Relaxed structures from a DFT study of these cases:
- Si in place of one Al atom in the top plane of the Al/Ni-terminated NiAl(110) surface
- Si in place of one Al atom 2.1 Å below the Al/Ni-terminated NiAl(110) surface
- Si in place of one Al atom 4.2 Å below the Al/Ni-terminated NiAl(110) surface

They can include metastable forms, forms that only their symmetry keeps from distorting, and reference structures, such as a clean host or a free molecule. Many lattices were held, and may come from another functional. Learned potentials proposed many of the starting structures, and made any amorphous part.

A slab (35 Al, 36 Ni and 1 Si atoms), relaxed in rev-vdW-DF2 with the first 24 atoms held:
72
Lattice="8.6358 0 0 -2.8786 8.1419 0 0 0 23.7" pbc="T T F"
Ni 0 0 5.5
Al 6.237 0.678 5.5
Ni 3.838 1.357 5.5
Al 1.439 2.035 5.5
Ni -0.96 2.714 5.5
Al 5.277 3.392 5.5
Ni 2.879 4.071 5.5
Al 0.48 4.75 5.5
Ni -1.919 5.428 5.5
Al 4.318 6.106 5.5
Ni 1.919 6.785 5.5
Al -0.48 7.463 5.5
Al 4.318 0 7.535
Ni 1.919 0.678 7.535
Al -0.48 1.357 7.535
Ni 5.757 2.035 7.535
Al 3.358 2.714 7.535
Ni 0.959 3.392 7.535
Al -1.439 4.071 7.535
Ni 4.798 4.75 7.535
Al 2.399 5.428 7.535
Ni 0 6.106 7.535
Al -2.399 6.785 7.535
Ni 3.838 7.463 7.535
Ni -0.001 0.002 9.565
Al 6.237 0.68 9.569
Ni 3.838 1.357 9.564
Al 1.439 2.034 9.569
Ni -0.958 2.712 9.565
Al 5.278 3.391 9.568
Ni 2.879 4.067 9.561
Al 0.48 4.749 9.567
Ni -1.919 5.428 9.564
Al 4.318 6.107 9.567
Ni 1.918 6.789 9.561
Al -0.481 7.465 9.568
Ni 1.924 0.68 11.61
Al -0.48 1.357 11.607
Ni 5.752 2.034 11.61
Al 3.357 2.717 11.603
Ni 0.96 3.386 11.603
Al 7.193 4.068 11.598
Ni 4.798 4.743 11.599
Al 2.399 5.428 11.589
Ni -0.001 6.113 11.599
Al -2.396 6.788 11.598
Ni 3.838 7.47 11.603
Al 1.441 8.139 11.603
Ni 3.838 1.357 13.614
Ni 7.672 2.716 13.629
Ni 2.871 4.093 13.633
Al 0.466 4.744 13.606
Ni -1.919 5.428 13.623
Al 4.332 6.112 13.607
Ni 1.927 6.762 13.632
Ni -2.874 8.14 13.629
Al 6.24 0.671 13.655
Al 1.436 2.043 13.655
Al 5.271 3.397 13.653
Al -0.474 7.458 13.653
Ni 1.919 0.681 15.573
Ni 5.757 2.032 15.573
Ni 0.989 3.471 15.577
Ni 4.722 4.792 15.574
Si 2.399 5.428 15.644
Ni 0.076 6.063 15.574
Ni 3.808 7.385 15.577
Al 4.315 0.007 15.756
Al -0.48 1.357 15.756
Al 3.361 2.706 15.756
Al 7.171 4.073 15.757
Al -2.374 6.782 15.757

A slab (35 Al, 36 Ni and 1 Si atoms), relaxed in rev-vdW-DF2 with the first 24 atoms held:
72
Lattice="8.6358 0 0 -2.8786 8.1419 0 0 0 23.7" pbc="T T F"
Ni 0 0 5.5
Al 6.237 0.678 5.5
Ni 3.838 1.357 5.5
Al 1.439 2.035 5.5
Ni -0.96 2.714 5.5
Al 5.277 3.392 5.5
Ni 2.879 4.071 5.5
Al 0.48 4.75 5.5
Ni -1.919 5.428 5.5
Al 4.318 6.106 5.5
Ni 1.919 6.785 5.5
Al -0.48 7.463 5.5
Al 4.318 0 7.535
Ni 1.919 0.678 7.535
Al -0.48 1.357 7.535
Ni 5.757 2.035 7.535
Al 3.358 2.714 7.535
Ni 0.959 3.392 7.535
Al -1.439 4.071 7.535
Ni 4.798 4.75 7.535
Al 2.399 5.428 7.535
Ni 0 6.106 7.535
Al -2.399 6.785 7.535
Ni 3.838 7.463 7.535
Al 6.234 0.688 9.58
Ni 3.836 1.355 9.556
Al 1.434 2.031 9.566
Ni -0.96 2.715 9.555
Al 5.278 3.393 9.572
Ni 2.88 4.07 9.555
Al 0.486 4.754 9.566
Ni -1.916 5.43 9.556
Al 4.321 6.097 9.58
Ni 1.928 6.79 9.567
Al -0.48 7.463 9.572
Ni 5.748 8.137 9.567
Al 4.318 0.009 11.6
Ni 1.912 0.676 11.609
Al 8.149 1.362 11.6
Al 3.338 2.705 11.573
Ni 0.96 3.392 11.604
Al -1.418 4.08 11.572
Al 2.406 5.423 11.6
Ni 0.007 6.109 11.609
Al 6.236 6.775 11.6
Ni 3.838 7.463 11.6
Ni 5.742 2.084 11.658
Ni 4.813 4.7 11.658
Al 6.243 0.663 13.632
Ni 3.864 1.418 13.613
Al 1.426 2.04 13.636
Ni 7.616 2.747 13.613
Si 5.277 3.393 13.624
Ni 2.94 4.038 13.614
Al 0.494 4.745 13.636
Ni 6.691 5.367 13.613
Al 4.312 6.122 13.631
Ni 1.916 6.786 13.612
Al -0.48 7.464 13.634
Ni -2.875 8.141 13.612
Ni 5.735 2.094 15.493
Ni 4.82 4.691 15.493
Ni 1.911 0.675 15.556
Ni 0.96 3.392 15.563
Ni 0.009 6.11 15.555
Ni 3.838 7.463 15.559
Al 4.32 0.013 15.741
Al 8.143 1.362 15.741
Al 2.412 5.423 15.742
Al 6.236 6.773 15.742
Al 3.334 2.705 15.803
Al -1.415 4.081 15.803

A slab (35 Al, 36 Ni and 1 Si atoms), relaxed in rev-vdW-DF2 with the first 24 atoms held:
72
Lattice="8.6358 0 0 -2.8786 8.1419 0 0 0 23.7" pbc="T T F"
Ni 0 0 5.5
Al 6.237 0.678 5.5
Ni 3.838 1.357 5.5
Al 1.439 2.035 5.5
Ni -0.96 2.714 5.5
Al 5.277 3.392 5.5
Ni 2.879 4.071 5.5
Al 0.48 4.75 5.5
Ni -1.919 5.428 5.5
Al 4.318 6.106 5.5
Ni 1.919 6.785 5.5
Al -0.48 7.463 5.5
Al 4.318 0 7.535
Ni 1.919 0.678 7.535
Al -0.48 1.357 7.535
Ni 5.757 2.035 7.535
Al 3.358 2.714 7.535
Ni 0.959 3.392 7.535
Al -1.439 4.071 7.535
Ni 4.798 4.75 7.535
Al 2.399 5.428 7.535
Ni 0 6.106 7.535
Al -2.399 6.785 7.535
Ni 3.838 7.463 7.535
Al 1.42 2.027 9.547
Al 5.297 3.401 9.546
Al 6.231 0.681 9.567
Ni 3.824 1.401 9.61
Ni -0.959 2.714 9.56
Ni 2.893 4.027 9.61
Al 0.486 4.747 9.567
Ni -1.912 5.432 9.565
Al 4.316 6.1 9.568
Ni 1.919 6.785 9.554
Al -0.477 7.47 9.567
Ni 5.751 8.138 9.565
Ni 1.952 0.737 11.596
Al 8.145 1.362 11.592
Ni 5.696 2.063 11.597
Si 3.359 2.714 11.582
Ni 1.02 3.366 11.597
Al -1.427 4.067 11.592
Ni 4.766 4.691 11.596
Al 2.392 5.446 11.589
Ni -0.004 6.106 11.601
Al -2.398 6.785 11.59
Ni 3.843 7.464 11.601
Al 1.447 8.125 11.589
Ni 3.821 1.411 13.542
Ni 2.897 4.017 13.542
Al 6.228 0.684 13.628
Ni -0.959 2.714 13.609
Al 0.488 4.745 13.628
Ni -1.91 5.434 13.6
Al 4.316 6.096 13.626
Ni 1.92 6.785 13.609
Al -0.478 7.475 13.626
Ni 5.749 8.137 13.599
Al 1.415 2.025 13.65
Al 5.302 3.404 13.651
Ni 0.009 6.112 15.547
Ni 3.831 7.459 15.547
Ni 1.919 0.677 15.559
Ni 5.757 2.037 15.56
Ni 0.96 3.392 15.56
Ni 4.799 4.752 15.559
Al 4.314 0.015 15.728
Al 3.359 2.715 15.746
Al 2.403 5.415 15.729
Al -2.399 6.786 15.741
Al 8.151 1.352 15.751
Al -1.433 4.078 15.751
